Relaxed structures: Fm-3m PtIn2(111) on Fd-3m Si(111)

3 cells of PtIn2(111) on 4 of Si(111), with [11-2] along [10-1]; the film is strained by −1.8% and −1.8% in the plane and +2.5% along its normal. The learned potential PET-MAD placed the film on the substrate, for up to three pairs of terminations. DFT then relaxed up to 6 Å on each side of the interface, with the rest of the substrate held and the rest of the film rigid, and the same atoms of each slab alone.

The interface (4 H, 24 In, 12 Pt and 64 Si atoms), relaxed in r2SCAN+rVV10:
104
Lattice="7.6806 0 0 -3.8403 6.6516 0 0 0 53.76" pbc="T T F"
H 0.012 0.006 7.052
H 3.852 0.006 7.052
H -1.909 3.332 7.052
H 1.932 3.332 7.052
Si 0.009 0.004 8.546
Si 3.849 0.004 8.546
Si -1.912 3.33 8.546
Si 1.929 3.33 8.546
Si 1.928 1.111 9.302
Si 5.768 1.111 9.302
Si 0.008 4.437 9.302
Si 3.848 4.437 9.302
Si 1.929 1.112 11.651
Si 5.77 1.112 11.651
Si 0.009 4.438 11.651
Si 3.85 4.438 11.651
Si 0.01 2.22 12.431
Si 3.85 2.22 12.431
Si -1.911 5.546 12.431
Si 1.93 5.546 12.431
Si 0 2.217 14.778
Si 3.84 2.217 14.778
Si -1.92 5.543 14.778
Si 1.92 5.543 14.778
Si 0 0 15.562
Si 3.84 0 15.562
Si -1.92 3.326 15.562
Si 1.92 3.326 15.562
Si 0 0 17.913
Si 3.84 0 17.913
Si -1.92 3.326 17.913
Si 1.92 3.326 17.913
Si 1.92 1.109 18.697
Si 5.76 1.109 18.697
Si 0 4.434 18.697
Si 3.84 4.434 18.697
Si 1.92 1.109 21.049
Si 5.76 1.109 21.049
Si 0 4.434 21.049
Si 3.84 4.434 21.049
Si 0 2.217 21.833
Si 3.84 2.217 21.833
Si -1.92 5.543 21.833
Si 1.92 5.543 21.833
Si 0 2.217 24.184
Si 3.84 2.217 24.184
Si -1.92 5.543 24.184
Si 1.92 5.543 24.184
Si 0 0 24.968
Si 3.84 0 24.968
Si -1.92 3.326 24.968
Si 1.92 3.326 24.968
Si 3.819 0.021 27.316
Si -1.896 3.329 27.317
Si 3.827 6.623 27.316
Si 1.917 3.324 27.355
Si 1.88 1.09 28.12
Si 5.757 1.107 28.074
Si 3.869 4.41 28.121
Si 0 4.472 28.119
Si 5.753 1.108 30.423
Si 1.863 1.051 30.487
Si 3.908 4.418 30.488
Si -0.032 4.505 30.486
Si 3.8 2.168 31.163
Si -0.033 2.269 31.162
Si 1.97 5.537 31.162
Si -1.927 5.544 31.534
In 3.289 1.245 33.573
In -0.581 3.171 33.573
In 3.024 5.561 33.574
Pt -1.931 5.539 33.967
Pt 5.747 1.105 34.734
Pt 1.91 3.322 34.674
In 0.706 0.982 35.426
In 4.535 3.453 35.431
In 0.482 5.527 35.427
In -1.929 5.547 37.198
In 1.911 3.33 37.339
In 5.75 1.114 37.378
Pt 0.649 1.09 38.233
Pt 4.481 3.359 38.235
Pt 0.602 5.542 38.237
In 3.189 1.109 39.2
In -0.652 3.326 39.2
In 3.189 5.543 39.2
In 0.627 1.109 41.014
In 4.468 3.327 41.014
In 0.627 5.544 41.014
Pt 3.189 1.11 41.996
Pt -0.651 3.327 41.996
Pt 3.189 5.544 41.996
In 5.751 1.111 42.972
In 1.911 3.328 42.972
In -1.93 5.545 42.972
In 3.19 1.11 44.77
In -0.65 3.327 44.77
In 3.19 5.545 44.77
Pt 5.751 1.109 45.771
Pt 1.911 3.326 45.771
Pt -1.929 5.543 45.771
In 0.631 1.109 46.673
In 4.472 3.326 46.673
In 0.631 5.543 46.673

The strained slab of Fm-3m PtIn2(111) alone (24 In and 12 Pt atoms), relaxed in r2SCAN+rVV10:
36
Lattice="7.6806 0 0 -3.8403 6.6516 0 0 0 26.88" pbc="T T F"
In 3.189 1.105 6.847
In -0.651 3.322 6.847
In 3.189 5.539 6.847
Pt 5.745 1.098 7.813
Pt 1.905 3.316 7.813
Pt -1.936 5.533 7.813
In 0.625 1.099 8.782
In 4.465 3.316 8.782
In 0.625 5.533 8.782
In 5.751 1.114 10.585
In 1.911 3.331 10.585
In -1.929 5.548 10.585
Pt 0.631 1.115 11.563
Pt 4.471 3.332 11.563
Pt 0.631 5.549 11.563
In 3.189 1.111 12.526
In -0.652 3.329 12.526
In 3.189 5.546 12.526
In 0.628 1.111 14.34
In 4.468 3.329 14.34
In 0.628 5.546 14.34
Pt 3.189 1.112 15.323
Pt -0.651 3.329 15.323
Pt 3.189 5.546 15.323
In 5.751 1.113 16.299
In 1.911 3.33 16.299
In -1.93 5.547 16.299
In 3.191 1.112 18.096
In -0.65 3.33 18.096
In 3.191 5.547 18.096
Pt 5.752 1.111 19.097
Pt 1.911 3.328 19.097
Pt -1.929 5.545 19.097
In 0.631 1.111 20
In 4.472 3.329 20
In 0.632 5.546 20
